Relaxed structures from a DFT study of CH2CHC adsorbed on Si-terminated tetragonal MoSi2(112)

They can include metastable forms and reference structures, such as a clean host or a free molecule. Learned potentials proposed many of the starting structures, and made any amorphous part.

A slab (C3H3Mo24Si60), relaxed in rev-vdW-DF2 with the first 48 atoms held:
90
Lattice="12.8556 0 0 -3.222 9.6417 0 0 0 25" pbc="T T F"
Si 3.178 3.18 6
Si 9.606 3.18 6
Si -0.039 6.394 6
Si 6.389 6.394 6
Si 3.172 9.608 6
Si 9.6 9.608 6
Si 5.609 2.397 6.673
Si 12.036 2.397 6.673
Si 2.392 5.611 6.673
Si 8.82 5.611 6.673
Si -0.825 8.825 6.673
Si 5.603 8.825 6.673
Mo 1.581 1.583 7.321
Mo 8.009 1.583 7.321
Mo 4.793 4.797 7.321
Mo 11.22 4.797 7.321
Mo 1.576 8.011 7.321
Mo 8.004 8.011 7.321
Si 3.982 0.769 7.968
Si 10.41 0.769 7.968
Si 0.765 3.983 7.968
Si 7.193 3.983 7.968
Si 3.977 7.197 7.968
Si 10.404 7.197 7.968
Si 3.196 3.199 8.641
Si 9.624 3.199 8.641
Si -0.02 6.413 8.641
Si 6.407 6.413 8.641
Si 3.191 9.627 8.641
Si 9.619 9.627 8.641
Mo 5.597 2.385 9.289
Mo 12.024 2.385 9.289
Mo 2.38 5.599 9.289
Mo 8.808 5.599 9.289
Mo -0.836 8.813 9.289
Mo 5.591 8.813 9.289
Si 1.57 1.571 9.937
Si 7.997 1.571 9.937
Si 4.781 4.785 9.937
Si 11.209 4.785 9.937
Si 1.564 7.999 9.937
Si 7.992 7.999 9.937
Si 4 0.787 10.609
Si 10.428 0.787 10.609
Si 0.784 4.001 10.609
Si 7.212 4.001 10.609
Si 3.995 7.215 10.609
Si 10.423 7.215 10.609
Mo 3.187 3.193 11.262
Mo 9.619 3.193 11.309
Mo -0.03 6.406 11.268
Mo 6.394 6.407 11.273
Mo 3.184 9.618 11.255
Mo 9.62 9.62 11.268
Si 2.402 5.615 11.843
Si -0.833 8.826 11.849
Si 5.622 2.387 11.855
Si 12.022 2.409 11.9
Si 8.821 5.618 11.859
Si 5.623 8.82 11.855
Si 1.61 1.596 12.616
Si 7.999 1.577 12.741
Si 4.778 4.811 12.72
Si 1.562 8.004 12.69
Si 11.205 4.798 12.761
Si 7.978 8.03 12.751
Mo 4.001 0.819 13.175
Mo 10.476 0.778 13.167
Mo 0.806 4.033 13.165
Mo 7.219 4.017 13.177
Mo 4.009 7.241 13.188
Mo -2.418 7.251 13.167
Si 3.071 9.639 13.816
Si 3.12 3.208 13.858
Si -0.045 6.394 13.862
Si 6.352 6.458 13.88
Si 9.621 9.617 13.854
Si 9.505 3.294 13.957
Si 5.459 2.67 14.337
Si 2.377 5.749 14.316
Si 8.682 5.862 14.34
Si -0.709 8.798 14.336
Si -0.52 2.309 14.416
Si 5.326 9.197 14.423
C 10.543 2.154 15.008
C 10.245 0.929 15.651
C 8.912 0.371 16.106
H 11.102 0.381 16.065
H 8.159 1.144 16.315
H 5.795 9.349 16.974

A slab (C3H3Mo24Si60), relaxed in rev-vdW-DF2 with the first 48 atoms held:
90
Lattice="12.8556 0 0 -3.222 9.6417 0 0 0 25" pbc="T T F"
Si 3.178 3.18 6
Si 9.606 3.18 6
Si -0.039 6.394 6
Si 6.389 6.394 6
Si 3.172 9.608 6
Si 9.6 9.608 6
Si 5.609 2.397 6.673
Si 12.036 2.397 6.673
Si 2.392 5.611 6.673
Si 8.82 5.611 6.673
Si -0.825 8.825 6.673
Si 5.603 8.825 6.673
Mo 1.581 1.583 7.321
Mo 8.009 1.583 7.321
Mo 4.793 4.797 7.321
Mo 11.22 4.797 7.321
Mo 1.576 8.011 7.321
Mo 8.004 8.011 7.321
Si 3.982 0.769 7.968
Si 10.41 0.769 7.968
Si 0.765 3.983 7.968
Si 7.193 3.983 7.968
Si 3.977 7.197 7.968
Si 10.404 7.197 7.968
Si 3.196 3.199 8.641
Si 9.624 3.199 8.641
Si -0.02 6.413 8.641
Si 6.407 6.413 8.641
Si 3.191 9.627 8.641
Si 9.619 9.627 8.641
Mo 5.597 2.385 9.289
Mo 12.024 2.385 9.289
Mo 2.38 5.599 9.289
Mo 8.808 5.599 9.289
Mo -0.836 8.813 9.289
Mo 5.591 8.813 9.289
Si 1.57 1.571 9.937
Si 7.997 1.571 9.937
Si 4.781 4.785 9.937
Si 11.209 4.785 9.937
Si 1.564 7.999 9.937
Si 7.992 7.999 9.937
Si 4 0.787 10.609
Si 10.428 0.787 10.609
Si 0.784 4.001 10.609
Si 7.212 4.001 10.609
Si 3.995 7.215 10.609
Si 10.423 7.215 10.609
Mo 3.197 3.191 11.273
Mo 9.619 3.193 11.291
Mo -0.032 6.409 11.276
Mo 6.396 6.415 11.268
Mo 3.178 9.615 11.261
Mo 9.613 9.622 11.268
Si 5.622 2.38 11.873
Si 12.031 2.412 11.855
Si 2.409 5.601 11.852
Si 8.819 5.614 11.914
Si -0.819 8.824 11.854
Si 5.598 8.831 11.855
Si 7.994 8.04 12.628
Si 1.578 1.573 12.675
Si 7.999 1.584 12.688
Si 4.801 4.806 12.735
Si 11.218 4.815 12.736
Si 1.575 8.03 12.719
Mo 7.224 4.01 13.139
Mo 4.014 0.816 13.197
Mo 10.452 0.797 13.169
Mo 0.807 4.028 13.163
Mo 4.025 7.229 13.18
Mo 10.422 7.24 13.186
Si 3.079 3.213 13.842
Si 6.371 0.041 13.864
Si 9.826 3.149 13.897
Si -0.085 6.427 13.871
Si 6.375 6.431 13.867
Si 9.59 9.583 13.869
Si -0.591 2.3 14.347
Si 2.266 5.866 14.328
Si -0.815 8.929 14.327
Si 5.508 9.011 14.341
Si 5.321 2.844 14.451
Si 8.642 5.872 14.493
C 8.564 4.054 14.978
C 7.524 3.189 15.416
H 7.805 2.127 15.454
C 6.178 3.392 16.085
H 5.917 4.446 16.269
H 6.043 2.789 16.994

A slab (C3H3Mo24Si60), relaxed in rev-vdW-DF2 with the first 48 atoms held:
90
Lattice="12.8556 0 0 -3.222 9.6417 0 0 0 25" pbc="T T F"
Si 3.178 3.18 6
Si 9.606 3.18 6
Si -0.039 6.394 6
Si 6.389 6.394 6
Si 3.172 9.608 6
Si 9.6 9.608 6
Si 5.609 2.397 6.673
Si 12.036 2.397 6.673
Si 2.392 5.611 6.673
Si 8.82 5.611 6.673
Si -0.825 8.825 6.673
Si 5.603 8.825 6.673
Mo 1.581 1.583 7.321
Mo 8.009 1.583 7.321
Mo 4.793 4.797 7.321
Mo 11.22 4.797 7.321
Mo 1.576 8.011 7.321
Mo 8.004 8.011 7.321
Si 3.982 0.769 7.968
Si 10.41 0.769 7.968
Si 0.765 3.983 7.968
Si 7.193 3.983 7.968
Si 3.977 7.197 7.968
Si 10.404 7.197 7.968
Si 3.196 3.199 8.641
Si 9.624 3.199 8.641
Si -0.02 6.413 8.641
Si 6.407 6.413 8.641
Si 3.191 9.627 8.641
Si 9.619 9.627 8.641
Mo 5.597 2.385 9.289
Mo 12.024 2.385 9.289
Mo 2.38 5.599 9.289
Mo 8.808 5.599 9.289
Mo -0.836 8.813 9.289
Mo 5.591 8.813 9.289
Si 1.57 1.571 9.937
Si 7.997 1.571 9.937
Si 4.781 4.785 9.937
Si 11.209 4.785 9.937
Si 1.564 7.999 9.937
Si 7.992 7.999 9.937
Si 4 0.787 10.609
Si 10.428 0.787 10.609
Si 0.784 4.001 10.609
Si 7.212 4.001 10.609
Si 3.995 7.215 10.609
Si 10.423 7.215 10.609
Mo 3.196 3.184 11.268
Mo 9.618 3.192 11.304
Mo -0.026 6.4 11.264
Mo 6.398 6.414 11.27
Mo 3.182 9.623 11.254
Mo 9.611 9.62 11.264
Si 2.4 5.603 11.849
Si -0.818 8.835 11.846
Si 5.6 2.416 11.851
Si 12.041 2.407 11.858
Si 8.835 5.596 11.895
Si 5.591 8.836 11.852
Si 8.023 8.04 12.614
Si 1.601 1.569 12.721
Si 7.995 1.586 12.728
Si 1.578 7.976 12.712
Si 4.807 4.765 12.761
Si 11.217 4.788 12.784
Mo 4.029 0.797 13.182
Mo 10.443 0.787 13.179
Mo 0.82 4.01 13.158
Mo 7.205 4.049 13.17
Mo -2.409 7.242 13.164
Mo 4.036 7.231 13.181
Si 6.422 6.396 13.85
Si 3.193 9.532 13.805
Si 3.238 3.138 13.875
Si 0.002 6.349 13.863
Si 9.635 9.568 13.865
Si 9.74 3.083 13.964
Si -0.574 2.279 14.334
Si 2.613 5.49 14.33
Si -0.616 8.73 14.31
Si 5.726 8.795 14.346
Si 5.952 2.146 14.423
Si 8.765 5.886 14.419
C 8.585 4.101 15.018
C 7.353 3.814 15.651
C 6.774 2.49 16.106
H 6.812 4.675 16.064
H 7.533 1.722 16.316
H 6.115 2.607 16.975

A slab (C3H3Mo24Si60), relaxed in rev-vdW-DF2 with the first 48 atoms held:
90
Lattice="12.8556 0 0 -3.222 9.6417 0 0 0 25" pbc="T T F"
Si 3.178 3.18 6
Si 9.606 3.18 6
Si -0.039 6.394 6
Si 6.389 6.394 6
Si 3.172 9.608 6
Si 9.6 9.608 6
Si 5.609 2.397 6.673
Si 12.036 2.397 6.673
Si 2.392 5.611 6.673
Si 8.82 5.611 6.673
Si -0.825 8.825 6.673
Si 5.603 8.825 6.673
Mo 1.581 1.583 7.321
Mo 8.009 1.583 7.321
Mo 4.793 4.797 7.321
Mo 11.22 4.797 7.321
Mo 1.576 8.011 7.321
Mo 8.004 8.011 7.321
Si 3.982 0.769 7.968
Si 10.41 0.769 7.968
Si 0.765 3.983 7.968
Si 7.193 3.983 7.968
Si 3.977 7.197 7.968
Si 10.404 7.197 7.968
Si 3.196 3.199 8.641
Si 9.624 3.199 8.641
Si -0.02 6.413 8.641
Si 6.407 6.413 8.641
Si 3.191 9.627 8.641
Si 9.619 9.627 8.641
Mo 5.597 2.385 9.289
Mo 12.024 2.385 9.289
Mo 2.38 5.599 9.289
Mo 8.808 5.599 9.289
Mo -0.836 8.813 9.289
Mo 5.591 8.813 9.289
Si 1.57 1.571 9.937
Si 7.997 1.571 9.937
Si 4.781 4.785 9.937
Si 11.209 4.785 9.937
Si 1.564 7.999 9.937
Si 7.992 7.999 9.937
Si 4 0.787 10.609
Si 10.428 0.787 10.609
Si 0.784 4.001 10.609
Si 7.212 4.001 10.609
Si 3.995 7.215 10.609
Si 10.423 7.215 10.609
Mo 3.193 3.196 11.253
Mo 9.621 3.191 11.276
Mo -0.027 6.409 11.279
Mo 6.394 6.399 11.259
Mo 3.185 9.611 11.256
Mo 9.625 9.632 11.297
Si 5.617 2.398 11.844
Si 2.396 5.623 11.842
Si 8.811 5.606 11.847
Si 12.043 2.388 11.892
Si -0.826 8.826 11.887
Si 5.588 8.832 11.852
Si 1.636 1.609 12.608
Si 4.793 4.774 12.728
Si 11.23 4.792 12.706
Si 1.582 8.01 12.739
Si 7.976 7.96 12.678
Si 8.008 1.564 12.76
Mo 4.019 0.792 13.143
Mo 10.451 0.792 13.161
Mo 0.796 4.035 13.163
Mo 7.227 4.016 13.176
Mo 4.011 7.229 13.176
Mo 10.429 7.224 13.153
Si 3.177 3.113 13.867
Si 9.644 3.142 13.871
Si 6.416 6.346 13.87
Si -0.024 6.383 13.877
Si 9.505 9.446 13.881
Si 3.199 9.585 13.858
Si 5.709 2.353 14.308
Si 2.576 5.506 14.297
Si 9.04 5.522 14.316
Si 5.842 8.709 14.325
Si -0.638 2.383 14.435
Si -0.616 8.705 14.472
C 0.35 1.033 15.261
C 1.185 0.716 16.275
C -1.145 9.137 16.282
H -1.663 8.259 16.713
H -0.253 9.326 16.902
H 1.256 1.381 17.147
